Relaxed structures: Fm-3m NaI(110) on P-6c2 BaTiSi3O9(0001)

5 cells of NaI(110) on 4 of BaTiSi3O9(0001), with [001] along [11-20]; the film is strained by +3.9% and +1.8% in the plane and −1.7% along its normal. The learned potential PET-MAD placed the film on the substrate, for up to three pairs of terminations. DFT then relaxed up to 6 Å on each side of the interface, with the rest of the substrate held and the rest of the film rigid, and the same atoms of each slab alone.

The interface (16 Ba, 40 I, 40 Na, 144 O, 48 Si and 16 Ti atoms), relaxed in r2SCAN+rVV10:
304
Lattice="6.6303 0 0 0 22.9682 0 0 0 50.4" pbc="T T F"
O 3.554 8.343 7.105
O 2.045 10.373 7.14
O 3.554 19.827 7.105
O 2.045 21.858 7.14
O 0.814 4.383 7.172
O 0.814 15.868 7.172
O 0.05 8.93 7.36
O 0.05 20.414 7.36
O 4.035 0.844 7.526
O 5.469 6.7 7.511
O 4.035 12.328 7.526
O 5.469 18.184 7.511
O 1.56 1.617 7.596
O 3.432 3.437 7.643
Si 1.844 8.667 7.636
O 1.56 13.101 7.596
O 3.432 14.921 7.643
Si 1.844 20.151 7.636
Si 5.13 8.36 7.695
Si 5.13 19.844 7.695
O 1.502 6.851 7.761
O 1.502 18.335 7.761
Si 2.491 0.216 7.905
Si 1.742 3.242 7.917
Si 0.216 5.853 7.888
Si 2.491 11.7 7.905
Si 1.742 14.726 7.917
Si 0.216 17.337 7.888
Si 4.442 2.274 8.095
Si 4.442 13.758 8.095
O 5.651 2.464 9.036
O 5.651 13.948 9.036
O 4.833 9.119 9.168
O 4.833 20.603 9.168
O 6.265 5.265 9.297
O 2.113 8.742 9.256
O 6.265 16.749 9.297
O 2.113 20.226 9.256
O 1.713 3.599 9.471
O 2.567 11.393 9.477
O 1.713 15.083 9.471
O 2.567 22.877 9.477
Ba 3.454 5.965 9.906
Ba 3.454 17.449 9.906
Ba 0.005 11.218 10.292
Ba 0.005 22.702 10.292
Ti 3.322 9.61 10.357
Ti 3.322 21.094 10.357
Ti 0.069 3.872 10.507
Ti 0.069 15.356 10.507
O 5.024 3.901 11.443
O 5.024 15.386 11.443
O 0.674 2.356 11.511
O 0.936 5.13 11.54
O 4.02 8.14 11.479
O 4.236 10.914 11.485
O 0.674 13.84 11.511
O 0.936 16.614 11.54
O 4.02 19.624 11.479
O 4.236 22.398 11.485
O 1.758 9.71 11.557
O 1.758 21.194 11.557
Si 3.813 0.252 12.817
O 2.268 0.796 12.817
O 4.807 1.566 12.817
Si 1.627 2.313 12.817
Si 4.505 3.176 12.817
O 2.871 3.38 12.817
Si 0.498 5.994 12.817
O 5.583 6.538 12.817
O 1.492 7.308 12.817
Si 4.942 8.056 12.817
Si 1.19 8.918 12.817
O 6.186 9.122 12.817
Si 3.813 11.736 12.817
O 2.268 12.28 12.817
O 4.807 13.05 12.817
Si 1.627 13.798 12.817
Si 4.505 14.66 12.817
O 2.871 14.864 12.817
Si 0.498 17.478 12.817
O 5.583 18.022 12.817
O 1.492 18.792 12.817
Si 4.942 19.54 12.817
Si 1.19 20.402 12.817
O 6.186 20.606 12.817
O 0.747 2.409 14.159
O 5.028 3.89 14.159
O 0.855 5.185 14.159
O 4.062 8.151 14.159
O 1.713 9.633 14.159
O 4.171 10.927 14.159
O 0.747 13.893 14.159
O 5.028 15.375 14.159
O 0.855 16.669 14.159
O 4.062 19.635 14.159
O 1.713 21.117 14.159
O 4.171 22.411 14.159
Ba 0 0 15.263
Ti 0 3.828 15.263
Ba 3.315 5.742 15.263
Ti 3.315 9.57 15.263
Ba 0 11.484 15.263
Ti 0 15.312 15.263
Ba 3.315 17.226 15.263
Ti 3.315 21.054 15.263
O 5.883 2.409 16.367
O 1.603 3.89 16.367
O 5.775 5.185 16.367
O 2.568 8.151 16.367
O 4.918 9.633 16.367
O 2.46 10.927 16.367
O 5.883 13.893 16.367
O 1.603 15.375 16.367
O 5.775 16.669 16.367
O 2.568 19.635 16.367
O 4.918 21.117 16.367
O 2.46 22.411 16.367
Si 2.817 0.252 17.709
O 4.362 0.796 17.709
O 1.823 1.566 17.709
Si 5.003 2.313 17.709
Si 2.125 3.176 17.709
O 3.76 3.38 17.709
Si 6.132 5.994 17.709
O 1.047 6.538 17.709
O 5.138 7.308 17.709
Si 1.688 8.056 17.709
Si 5.44 8.918 17.709
O 0.445 9.122 17.709
Si 2.817 11.736 17.709
O 4.362 12.28 17.709
O 1.823 13.05 17.709
Si 5.003 13.798 17.709
Si 2.125 14.66 17.709
O 3.76 14.864 17.709
Si 6.132 17.478 17.709
O 1.047 18.022 17.709
O 5.138 18.792 17.709
Si 1.688 19.54 17.709
Si 5.44 20.402 17.709
O 0.445 20.606 17.709
O 5.883 2.409 19.051
O 1.603 3.89 19.051
O 5.775 5.185 19.051
O 2.568 8.151 19.051
O 4.918 9.633 19.051
O 2.46 10.927 19.051
O 5.883 13.893 19.051
O 1.603 15.375 19.051
O 5.775 16.669 19.051
O 2.568 19.635 19.051
O 4.918 21.117 19.051
O 2.46 22.411 19.051
Ba 0 0 20.155
Ti 0 3.828 20.155
Ba 3.315 5.742 20.155
Ti 3.315 9.57 20.155
Ba 0 11.484 20.155
Ti 0 15.312 20.155
Ba 3.315 17.226 20.155
Ti 3.315 21.054 20.155
O 4.998 3.939 21.186
O 4.125 8.134 21.241
O 4.2 10.949 21.191
O 4.99 15.437 21.185
O 4.123 19.611 21.236
O 0.645 2.391 21.251
O 0.848 5.17 21.315
O 0.643 13.898 21.283
O 0.86 16.65 21.297
O 1.783 21.086 21.341
O 4.2 22.334 21.279
O 1.837 9.616 21.426
O 4.773 1.55 22.404
Si 4.43 3.137 22.443
O 2.813 3.361 22.388
Si 3.767 0.269 22.526
O 2.227 0.786 22.485
Si 3.774 11.828 22.451
O 2.232 12.32 22.489
O 4.782 13.105 22.465
Si 4.439 14.7 22.485
O 2.815 14.893 22.458
Si 1.567 2.314 22.571
Si 5.02 8.015 22.558
O 6.23 9.106 22.589
Si 1.562 13.844 22.607
O 5.621 17.998 22.607
Si 5.023 19.514 22.551
O 6.243 20.594 22.636
Si 0.526 5.915 22.714
O 5.607 6.498 22.653
O 1.509 7.272 22.726
Si 1.224 8.888 22.731
Si 0.535 17.441 22.665
O 1.532 18.769 22.678
Si 1.258 20.397 22.707
O 4.858 3.772 23.839
O 4.147 11.075 23.84
O 4.15 8.165 23.93
O 4.894 15.382 23.851
O 4.138 19.614 23.918
O 0.805 2.41 23.952
O 0.85 5.108 24.046
O 0.801 13.94 23.995
O 0.85 16.651 24.017
O 4.133 22.555 23.952
O 1.771 21.088 24.067
O 1.657 9.561 24.157
Ba 3.377 5.642 24.791
Ti 3.482 9.661 24.794
Ba 3.275 17.162 24.84
Ba 0.019 0.115 25.033
Ti 3.641 21.062 24.962
Ti 6.237 3.728 25.134
Ba 6.436 11.839 25.122
Ti 6.271 15.404 25.163
O 5.496 5.047 26.05
O 5.943 2.296 26.107
O 5.529 16.743 26.09
O 4.945 21.131 26.06
O 4.32 9.877 26.246
O 5.856 14.003 26.152
Na 5.721 19.001 26.965
I 2.163 19.737 27.193
I 2.268 1.205 27.629
I 2.039 15.342 27.605
Na 5.192 15.249 27.909
Na 5.591 5.971 28.013
I 2.138 6.097 27.953
I 1.392 10.64 27.953
Na 5.282 1.642 28.074
Na 4.586 10.513 28.323
Na 2.088 3.614 29.916
Na 1.764 13.039 29.939
Na 2.08 17.523 29.907
I 5.388 17.608 29.937
Na 2.178 22.071 29.897
I 5.494 22.068 29.916
Na 1.834 8.3 30.131
I 5.096 12.978 30.093
I 5.405 3.762 30.183
I 5.201 8.242 30.187
Na 5.402 1.336 32.209
I 2.081 1.397 32.217
I 1.961 10.659 32.245
I 1.954 15.255 32.203
Na 5.275 15.293 32.236
I 2.071 19.792 32.158
Na 5.383 19.859 32.172
I 1.974 5.993 32.287
Na 5.294 10.636 32.3
Na 5.272 5.997 32.36
Na 2.009 3.729 34.477
I 5.324 3.729 34.477
Na 2.009 8.322 34.477
I 5.324 8.322 34.477
Na 2.009 12.916 34.477
I 5.324 12.916 34.477
Na 2.009 17.509 34.477
I 5.324 17.509 34.477
Na 2.009 22.103 34.477
I 5.324 22.103 34.477
I 2.009 1.432 36.695
Na 5.324 1.432 36.695
I 2.009 6.025 36.695
Na 5.324 6.025 36.695
I 2.009 10.619 36.695
Na 5.324 10.619 36.695
I 2.009 15.213 36.695
Na 5.324 15.213 36.695
I 2.009 19.806 36.695
Na 5.324 19.806 36.695
Na 2.009 3.729 38.913
I 5.324 3.729 38.913
Na 2.009 8.322 38.913
I 5.324 8.322 38.913
Na 2.009 12.916 38.913
I 5.324 12.916 38.913
Na 2.009 17.509 38.913
I 5.324 17.509 38.913
Na 2.009 22.103 38.913
I 5.324 22.103 38.913
I 2.008 1.433 41.108
I 2.008 6.027 41.108
I 2.008 10.62 41.108
I 2.008 15.214 41.108
I 2.008 19.807 41.108
Na 5.332 1.433 41.228
Na 5.332 6.027 41.228
Na 5.332 10.62 41.228
Na 5.332 15.214 41.228
Na 5.332 19.808 41.228
Na 2.013 3.73 43.112
Na 2.013 8.324 43.112
Na 2.013 12.918 43.112
Na 2.013 17.511 43.112
Na 2.013 22.105 43.112
I 5.327 3.728 43.354
I 5.327 8.322 43.354
I 5.327 12.916 43.354
I 5.327 17.509 43.354
I 5.327 22.103 43.354

The strained slab of Fm-3m NaI(110) alone (40 I and 40 Na atoms), relaxed in r2SCAN+rVV10:
80
Lattice="6.6303 0 0 0 22.9682 0 0 0 28.8" pbc="T T F"
I 2.008 1.414 6.64
I 2.008 6.008 6.64
I 2.008 10.601 6.64
I 2.008 15.195 6.64
I 2.008 19.788 6.64
Na 5.321 1.417 6.897
Na 5.321 6.011 6.897
Na 5.321 10.605 6.897
Na 5.321 15.198 6.897
Na 5.321 19.792 6.897
Na 2.007 3.711 8.76
Na 2.007 8.305 8.76
Na 2.007 12.898 8.76
Na 2.007 17.492 8.76
Na 2.007 22.085 8.76
I 5.321 3.714 8.901
I 5.321 8.307 8.901
I 5.321 12.901 8.901
I 5.321 17.495 8.901
I 5.321 22.088 8.901
I 2.007 1.415 11.075
Na 5.321 1.416 11.114
I 2.007 6.008 11.075
Na 5.321 6.01 11.114
I 2.007 10.602 11.075
Na 5.321 10.603 11.114
I 2.007 15.196 11.075
Na 5.321 15.197 11.114
I 2.007 19.79 11.075
Na 5.321 19.791 11.114
Na 2.009 3.711 13.283
I 5.324 3.711 13.283
Na 2.009 8.305 13.283
I 5.324 8.305 13.283
Na 2.009 12.899 13.283
I 5.324 12.899 13.283
Na 2.009 17.492 13.283
I 5.324 17.492 13.283
Na 2.009 22.086 13.283
I 5.324 22.086 13.283
I 2.009 1.415 15.501
Na 5.324 1.415 15.501
I 2.009 6.008 15.501
Na 5.324 6.008 15.501
I 2.009 10.602 15.501
Na 5.324 10.602 15.501
I 2.009 15.196 15.501
Na 5.324 15.196 15.501
I 2.009 19.789 15.501
Na 5.324 19.789 15.501
Na 2.009 3.711 17.718
I 5.324 3.711 17.718
Na 2.009 8.305 17.718
I 5.324 8.305 17.718
Na 2.009 12.899 17.718
I 5.324 12.899 17.718
Na 2.009 17.492 17.718
I 5.324 17.492 17.718
Na 2.009 22.086 17.718
I 5.324 22.086 17.718
I 2.008 1.416 19.914
I 2.008 6.009 19.914
I 2.008 10.603 19.914
I 2.008 15.197 19.914
I 2.008 19.79 19.914
Na 5.331 1.416 20.034
Na 5.331 6.01 20.034
Na 5.331 10.603 20.034
Na 5.331 15.197 20.034
Na 5.331 19.791 20.034
Na 2.012 3.713 21.918
Na 2.012 8.307 21.918
Na 2.012 12.9 21.918
Na 2.012 17.494 21.918
Na 2.012 22.088 21.918
I 5.326 3.711 22.16
I 5.326 8.305 22.16
I 5.326 12.898 22.16
I 5.326 17.492 22.16
I 5.326 22.086 22.16

The interface (16 Ba, 40 I, 40 Na, 144 O, 48 Si and 16 Ti atoms), relaxed in r2SCAN+rVV10:
304
Lattice="6.6303 0 0 0 22.9682 0 0 0 50.4" pbc="T T F"
O 3.287 9.592 6.878
O 3.287 21.076 6.878
O 6.511 2.586 6.975
O 6.511 14.07 6.975
O 5.566 5.208 7.161
O 5.566 16.692 7.161
Ba 0.018 0.508 8.141
Ti 6.35 3.944 8.081
Ba 0.018 11.992 8.141
Ti 6.35 15.428 8.081
Ba 3.499 5.801 8.167
Ba 3.499 17.285 8.167
Ti 3.304 9.646 8.521
Ti 3.304 21.13 8.521
O 0.952 5.213 9.133
O 0.952 16.697 9.133
O 4.8 3.751 9.232
O 1.562 9.628 9.227
O 4.174 11.181 9.194
O 4.8 15.235 9.232
O 1.562 21.112 9.227
O 4.174 22.665 9.194
O 4.162 8.155 9.273
O 4.162 19.639 9.273
O 0.729 2.524 9.435
O 0.729 14.008 9.435
Si 0.567 5.941 10.509
O 5.629 6.492 10.542
Si 0.567 17.425 10.509
O 5.629 17.976 10.542
O 1.503 7.313 10.586
Si 1.152 8.904 10.628
O 1.503 18.797 10.586
Si 1.152 20.388 10.628
Si 3.819 0.321 10.662
O 2.272 0.823 10.668
Si 1.607 2.352 10.736
Si 4.476 3.18 10.691
Si 4.982 7.986 10.67
O 6.168 9.096 10.741
Si 3.819 11.805 10.662
O 2.272 12.307 10.668
Si 1.607 13.836 10.736
Si 4.476 14.664 10.691
Si 4.982 19.47 10.67
O 6.168 20.58 10.741
O 4.835 1.585 10.807
O 4.835 13.069 10.807
O 2.867 3.378 10.877
O 2.867 14.862 10.877
O 5.099 3.976 11.929
O 0.883 5.139 11.876
O 1.754 9.635 11.921
O 4.175 10.841 11.891
O 5.099 15.46 11.929
O 0.883 16.623 11.876
O 1.754 21.119 11.921
O 4.175 22.325 11.891
O 4.054 8.08 11.97
O 4.054 19.564 11.97
O 0.744 2.346 12.091
O 0.744 13.83 12.091
Ba 0 0 13.069
Ti 0 3.828 13.069
Ba 3.315 5.742 13.069
Ti 3.315 9.57 13.069
Ba 0 11.484 13.069
Ti 0 15.312 13.069
Ba 3.315 17.226 13.069
Ti 3.315 21.054 13.069
O 5.883 2.409 14.173
O 1.603 3.89 14.173
O 5.775 5.185 14.173
O 2.568 8.151 14.173
O 4.918 9.633 14.173
O 2.46 10.927 14.173
O 5.883 13.893 14.173
O 1.603 15.375 14.173
O 5.775 16.669 14.173
O 2.568 19.635 14.173
O 4.918 21.117 14.173
O 2.46 22.411 14.173
Si 2.817 0.252 15.515
O 4.362 0.796 15.515
O 1.823 1.566 15.515
Si 5.003 2.313 15.515
Si 2.125 3.176 15.515
O 3.76 3.38 15.515
Si 6.132 5.994 15.515
O 1.047 6.538 15.515
O 5.138 7.308 15.515
Si 1.688 8.056 15.515
Si 5.44 8.918 15.515
O 0.445 9.122 15.515
Si 2.817 11.736 15.515
O 4.362 12.28 15.515
O 1.823 13.05 15.515
Si 5.003 13.798 15.515
Si 2.125 14.66 15.515
O 3.76 14.864 15.515
Si 6.132 17.478 15.515
O 1.047 18.022 15.515
O 5.138 18.792 15.515
Si 1.688 19.54 15.515
Si 5.44 20.402 15.515
O 0.445 20.606 15.515
O 5.883 2.409 16.857
O 1.603 3.89 16.857
O 5.775 5.185 16.857
O 2.568 8.151 16.857
O 4.918 9.633 16.857
O 2.46 10.927 16.857
O 5.883 13.893 16.857
O 1.603 15.375 16.857
O 5.775 16.669 16.857
O 2.568 19.635 16.857
O 4.918 21.117 16.857
O 2.46 22.411 16.857
Ba 0 0 17.961
Ti 0 3.828 17.961
Ba 3.315 5.742 17.961
Ti 3.315 9.57 17.961
Ba 0 11.484 17.961
Ti 0 15.312 17.961
Ba 3.315 17.226 17.961
Ti 3.315 21.054 17.961
O 0.747 2.409 19.065
O 5.028 3.89 19.065
O 0.855 5.185 19.065
O 4.062 8.151 19.065
O 1.713 9.633 19.065
O 4.171 10.927 19.065
O 0.747 13.893 19.065
O 5.028 15.375 19.065
O 0.855 16.669 19.065
O 4.062 19.635 19.065
O 1.713 21.117 19.065
O 4.171 22.411 19.065
Si 3.813 0.252 20.407
O 2.268 0.796 20.407
O 4.807 1.566 20.407
Si 1.627 2.313 20.407
Si 4.505 3.176 20.407
O 2.871 3.38 20.407
Si 0.498 5.994 20.407
O 5.583 6.538 20.407
O 1.492 7.308 20.407
Si 4.942 8.056 20.407
Si 1.19 8.918 20.407
O 6.186 9.122 20.407
Si 3.813 11.736 20.407
O 2.268 12.28 20.407
O 4.807 13.05 20.407
Si 1.627 13.798 20.407
Si 4.505 14.66 20.407
O 2.871 14.864 20.407
Si 0.498 17.478 20.407
O 5.583 18.022 20.407
O 1.492 18.792 20.407
Si 4.942 19.54 20.407
Si 1.19 20.402 20.407
O 6.186 20.606 20.407
O 0.73 2.427 21.742
O 1.669 9.645 21.727
O 4.222 10.867 21.668
O 0.722 13.877 21.724
O 4.028 19.627 21.74
O 1.65 21.164 21.717
O 4.205 22.378 21.689
O 5.059 3.848 21.809
O 0.849 5.197 21.783
O 4.062 8.134 21.755
O 5.068 15.326 21.806
O 0.879 16.664 21.767
Ti 3.282 9.613 22.731
Ba 6.531 11.495 22.76
Ti 3.251 21.105 22.755
Ti 0.153 3.8 22.899
Ti 0.229 15.269 22.932
Ba 6.514 22.89 22.87
Ba 3.471 5.778 23.038
Ba 3.492 17.225 23.032
O 2.345 11.177 23.57
O 2.372 22.71 23.628
O 1.903 14.95 23.812
O 1.789 3.659 23.856
O 4.654 21.235 23.95
O 2.51 8.276 23.956
O 4.576 9.848 24.028
O 2.393 19.89 23.993
O 6.084 2.346 24.169
O 6.097 13.825 24.169
O 6.33 5.259 24.321
O 6.529 16.598 24.305
O 5.461 18.796 24.582
O 0.254 9.549 24.72
O 5.261 7.51 24.822
Si 2.744 0.106 25.134
Si 2.8 11.524 25.051
O 4.349 12.08 25.084
O 0.125 20.979 25.126
O 4.328 0.613 25.227
O 3.868 3.269 25.194
Si 1.637 8.854 25.159
Si 5.361 9.135 25.239
Si 5.216 20.341 25.177
Si 4.975 2.11 25.278
Si 2.211 3.124 25.335
Si 6.386 6.474 25.338
Si 5.01 13.55 25.286
Si 6.524 17.819 25.336
Si 1.6 20.335 25.319
Si 2.22 14.519 25.369
O 3.893 14.69 25.379
O 1.962 1.483 25.625
O 2.006 12.842 25.651
O 1.107 7.353 25.826
O 2.398 10.144 25.941
O 1.193 18.736 25.863
O 2.334 21.722 26
O 1.584 15.421 26.464
O 4.393 20.196 26.48
O 1.733 3.984 26.562
O 5.119 9.397 26.745
Na 2.162 5.953 27.465
I 5.508 17.066 27.511
I 5.401 5.957 27.622
I 5.797 13.024 27.646
Na 2.241 17.131 27.615
I 5.625 2.078 27.723
Na 2.128 11.998 27.963
Na 2.115 2.463 28.192
Na 3.444 21.135 28.156
I 0.119 21.112 28.608
Na 5.326 9.364 28.869
I 2.221 9.454 29.813
I 2.475 14.182 30.2
I 2.507 4.861 30.322
I 2.833 18.629 30.321
Na 6.074 18.81 30.337
I 2.868 0.457 30.416
Na 5.883 4.883 30.518
Na 5.759 14.266 30.463
Na 6.103 0.217 30.558
Na 2.451 7.391 32.344
Na 2.461 11.771 32.295
I 5.769 7.281 32.375
I 5.782 11.807 32.356
I 5.975 2.627 32.515
Na 2.608 16.395 32.493
I 5.942 16.484 32.499
Na 2.556 20.97 32.451
Na 2.658 2.648 32.602
I 5.886 20.993 32.682
I 2.546 0.348 34.716
Na 5.861 0.348 34.716
I 2.546 4.942 34.716
Na 5.861 4.942 34.716
I 2.546 9.535 34.716
Na 5.861 9.535 34.716
I 2.546 14.129 34.716
Na 5.861 14.129 34.716
I 2.546 18.723 34.716
Na 5.861 18.723 34.716
Na 2.546 2.645 36.934
I 5.861 2.645 36.934
Na 2.546 7.239 36.934
I 5.861 7.239 36.934
Na 2.546 11.832 36.934
I 5.861 11.832 36.934
Na 2.546 16.426 36.934
I 5.861 16.426 36.934
Na 2.546 21.02 36.934
I 5.861 21.02 36.934
I 2.546 0.348 39.152
Na 5.861 0.348 39.152
I 2.546 4.942 39.152
Na 5.861 4.942 39.152
I 2.546 9.535 39.152
Na 5.861 9.535 39.152
I 2.546 14.129 39.152
Na 5.861 14.129 39.152
I 2.546 18.723 39.152
Na 5.861 18.723 39.152
I 5.86 2.646 41.347
I 5.86 7.24 41.347
I 5.86 11.833 41.347
I 5.86 16.427 41.347
I 5.86 21.021 41.347
Na 2.553 2.646 41.467
Na 2.553 7.24 41.467
Na 2.553 11.834 41.467
Na 2.553 16.427 41.467
Na 2.553 21.021 41.467
Na 5.864 0.35 43.351
Na 5.864 4.944 43.351
Na 5.864 9.537 43.351
Na 5.864 14.131 43.351
Na 5.864 18.724 43.351
I 2.548 0.348 43.593
I 2.548 4.941 43.593
I 2.548 9.535 43.593
I 2.548 14.129 43.593
I 2.548 18.722 43.593
